Relaxed structures: Fd-3m Gd2Sn2O7(110) on Pnnm CaCl2(010)

1 cell of Gd2Sn2O7(110) on 3 of CaCl2(010), with [1-10] along [101]; the film is strained by +3.0% and −2.7% in the plane and +0.0% along its normal. The learned potential PET-MAD placed the film on the substrate, for up to three pairs of terminations. DFT then relaxed up to 6 Å on each side of the interface, with the rest of the substrate held and the rest of the film rigid, and the same atoms of each slab alone.

The interface (18 Ca, 36 Cl, 20 Gd, 70 O and 20 Sn atoms), relaxed in r2SCAN+rVV10:
164
Lattice="4.1424 6.2035 0 -8.2848 6.2035 0 0 0 51.84" pbc="T T F"
Cl -4.138 4.191 6.796
Cl 0.005 4.191 6.796
Cl -4.138 10.395 6.796
Ca -2.068 3.147 8.082
Ca 2.074 3.147 8.082
Ca -2.068 9.351 8.082
Cl 0.004 1.544 9.037
Cl -4.138 7.747 9.037
Cl 0.004 7.747 9.037
Cl -6.212 4.706 10.285
Cl -2.07 4.706 10.285
Cl 2.073 4.706 10.285
Ca 0 0 11.276
Ca -4.142 6.204 11.276
Ca 0 6.204 11.276
Cl -6.214 7.627 12.349
Cl -2.071 7.627 12.349
Cl 2.071 7.627 12.349
Cl -4.142 4.525 13.423
Cl 0 4.525 13.423
Cl -4.142 10.728 13.423
Ca -2.071 3.102 14.504
Ca 2.071 3.102 14.504
Ca -2.071 9.305 14.504
Cl 0 1.679 15.584
Cl -4.142 7.882 15.584
Cl 0 7.882 15.584
Cl -6.214 4.78 16.659
Cl -2.071 4.78 16.659
Cl 2.071 4.78 16.659
Ca 0 0 17.739
Ca -4.142 6.203 17.739
Ca 0 6.204 17.739
Cl -6.214 7.627 18.82
Cl -2.071 7.627 18.82
Cl 2.071 7.627 18.82
Cl -4.142 4.525 19.895
Cl 0 4.525 19.895
Cl -4.142 10.728 19.895
Ca 2.094 3.153 20.939
Ca -2.161 3.003 20.996
Ca -2.036 9.235 20.97
Cl -0.05 7.63 21.508
Cl 0.042 1.781 22.087
Cl -4.141 7.874 22.166
Cl 2.225 4.836 23.132
Cl -6.097 4.622 23.303
Cl -2.824 3.334 23.838
Ca -8.068 6.213 24.045
Ca -3.827 5.94 24.106
Cl -0.986 6.072 24.093
Cl -6.459 7.864 25.427
Ca 1.062 4.324 25.581
O -3.38 5.645 26.225
Cl -4.743 11.498 26.413
Gd -3.328 2.829 26.516
Sn -1.425 6.25 26.51
O -1.328 8.307 26.455
O -1.011 4.087 26.717
O 0.662 6.449 26.665
O -1.823 1.84 28.014
O 1.442 4.051 28.169
O -4.131 3.706 28.337
O -6.496 5.319 28.347
Sn 1.818 6.077 28.297
Sn -0.314 3.115 28.389
Gd -4.349 6.07 28.362
O -1.942 6.49 28.401
O -4.23 8.282 28.434
Gd -2.255 9.218 28.358
O 0.641 1.914 29.712
O 3.051 5.508 29.765
O 0.693 6.68 29.864
O -1.143 3.979 29.979
Sn -7.422 6.026 30.026
Gd -5.373 9.137 30.044
Sn -1.247 6.11 30.221
Gd -3.402 3.072 30.3
O -3.183 5.542 30.498
O -5.582 6.699 30.498
O -1.417 8.178 30.467
O -3.233 10.218 30.525
O 0.117 0.423 31.944
O -2.301 2.147 32.039
Gd -0.189 2.899 32.028
O 1.863 3.776 31.977
O -4.692 4.026 32.02
O -0.515 5.568 32.015
Sn -4.385 6.115 32.021
Gd 1.886 6.058 31.989
O -4.057 8.149 32.046
Sn -2.326 9.191 32.023
O -3.188 5.536 33.573
O -5.555 6.638 33.573
O -1.428 8.163 33.569
O -3.171 10.216 33.568
Gd -3.336 2.983 33.849
Sn -1.264 6.086 33.848
Sn -7.478 6.088 33.85
Gd -5.407 9.19 33.852
O 0.644 1.96 34.131
O -1.101 4.011 34.129
O 3.026 5.539 34.128
O 0.659 6.637 34.127
O -2.002 1.966 35.695
Sn -0.229 2.985 35.694
O -4.358 3.787 35.694
O 1.546 4.005 35.693
O -6.755 5.535 35.693
Gd -4.371 6.084 35.694
Sn 1.842 6.087 35.695
O -1.986 6.638 35.694
O -4.383 8.386 35.694
Gd -2.3 9.186 35.694
O 0.643 1.959 37.257
O -1.1 4.012 37.256
O 3.025 5.536 37.261
O 0.659 6.638 37.261
Gd -3.336 2.987 37.54
Sn -7.478 6.086 37.536
Sn -1.264 6.088 37.539
Gd -5.407 9.187 37.537
O -3.187 5.539 37.816
O -5.554 6.637 37.815
O -1.427 8.163 37.819
O -3.172 10.214 37.817
O 0.085 0.434 39.382
O -2.312 2.182 39.382
Gd -0.228 2.983 39.383
O 1.856 3.787 39.383
O -4.668 4.005 39.381
O -0.541 5.535 39.381
Sn -4.372 6.087 39.383
Gd 1.843 6.084 39.382
O -4.073 8.169 39.383
Sn -2.3 9.188 39.382
O -3.193 5.511 40.91
O -5.574 6.652 40.91
O -1.41 8.176 40.907
O -3.217 10.218 40.895
Gd -3.406 3.052 41.079
Sn -1.271 6.103 41.168
Gd -5.376 9.146 41.312
O -1.149 3.978 41.43
Sn -7.439 6.044 41.356
O 0.663 6.709 41.471
O 0.662 1.936 41.643
O 3.041 5.59 41.617
O -1.998 6.618 42.943
O -4.265 8.275 42.926
Sn -0.25 3.125 43.027
O -4.218 3.697 42.977
O 1.519 4.067 43.044
Gd -4.38 6.075 43.014
Gd -2.299 9.185 43.017
O -6.555 5.343 43.097
Sn 1.725 6.088 43.068
O -1.794 1.829 43.363
O -1.11 4.087 44.577
Gd -3.313 3.042 44.74
O 0.636 6.53 44.697
Sn -1.406 6.205 44.785
O -1.314 8.283 44.995
O -3.277 5.433 45.071

The strained slab of Fd-3m Gd2Sn2O7(110) alone (20 Gd, 70 O and 20 Sn atoms), relaxed in r2SCAN+rVV10:
110
Lattice="4.1424 6.2035 0 -8.2848 6.2035 0 0 0 32" pbc="T T F"
O -3.244 5.401 6.587
O -1.307 8.229 6.652
Gd -3.259 2.955 6.883
Sn -1.379 6.164 6.88
O 0.655 6.519 6.985
O -1.074 4.069 7.099
O -1.723 1.775 8.231
O 1.513 4.061 8.639
O -6.521 5.291 8.566
Gd -4.336 6.024 8.63
Sn 1.744 6.076 8.606
Gd -2.253 9.127 8.63
Sn -0.244 3.106 8.653
O -4.159 3.635 8.671
O -1.932 6.574 8.734
O -4.25 8.238 8.682
O 0.679 1.897 10
O 3.075 5.551 10.021
O -1.133 3.953 10.246
O 0.69 6.706 10.191
Sn -7.403 6.007 10.284
Gd -5.368 9.137 10.313
Sn -1.245 6.084 10.535
Gd -3.401 3.051 10.639
O -3.176 5.504 10.79
O -5.555 6.648 10.756
O -1.415 8.151 10.794
O -3.215 10.192 10.78
O 0.139 0.396 12.228
O -2.277 2.131 12.344
Gd -0.168 2.89 12.306
O 1.886 3.765 12.259
O -4.69 4.012 12.325
O -0.499 5.527 12.312
Gd 1.914 6.044 12.287
Sn -4.38 6.101 12.311
O -4.057 8.133 12.337
Sn -2.329 9.178 12.315
O -3.18 5.521 13.865
O -5.546 6.623 13.865
O -1.42 8.148 13.861
O -3.163 10.201 13.86
Gd -3.327 2.969 14.141
Sn -7.47 6.073 14.142
Sn -1.256 6.071 14.14
Gd -5.399 9.175 14.143
O 0.652 1.945 14.423
O -1.092 3.996 14.421
O 3.035 5.524 14.42
O 0.667 6.622 14.418
O -1.993 1.951 15.987
Sn -0.22 2.97 15.986
O -4.349 3.772 15.986
O 1.555 3.99 15.984
O -6.746 5.52 15.985
Gd -4.363 6.069 15.985
Sn 1.85 6.072 15.986
O -1.978 6.623 15.985
O -4.375 8.371 15.985
Gd -2.291 9.171 15.986
O 0.652 1.944 17.549
O -1.092 3.997 17.548
O 3.034 5.521 17.553
O 0.667 6.623 17.553
Gd -3.328 2.972 17.831
Sn -7.47 6.071 17.828
Sn -1.256 6.073 17.83
Gd -5.398 9.172 17.829
O -3.179 5.524 18.108
O -5.546 6.622 18.106
O -1.419 8.148 18.111
O -3.163 10.199 18.109
O 0.093 0.419 19.673
O -2.304 2.167 19.673
Gd -0.22 2.968 19.674
O 1.864 3.772 19.674
O -4.659 3.99 19.672
O -0.533 5.52 19.673
Sn -4.364 6.072 19.674
Gd 1.851 6.069 19.673
O -4.064 8.154 19.675
Sn -2.292 9.174 19.674
O -3.185 5.496 21.201
O -5.565 6.638 21.201
O -1.402 8.161 21.199
O -3.209 10.203 21.186
Gd -3.398 3.037 21.371
Sn -1.263 6.088 21.46
Sn -7.431 6.029 21.648
Gd -5.368 9.131 21.604
O -1.141 3.963 21.722
O 0.672 6.694 21.763
O 0.67 1.921 21.934
O 3.049 5.575 21.908
O -1.989 6.604 23.235
O -4.256 8.26 23.218
Sn -0.242 3.11 23.319
O -4.21 3.682 23.268
O 1.528 4.052 23.336
Gd -4.372 6.061 23.306
Gd -2.291 9.17 23.309
O -6.547 5.328 23.389
Sn 1.733 6.073 23.36
O -1.786 1.814 23.655
O -1.102 4.072 24.869
Gd -3.305 3.027 25.031
O 0.645 6.515 24.988
Sn -1.397 6.19 25.077
O -1.306 8.268 25.286
O -3.268 5.418 25.362
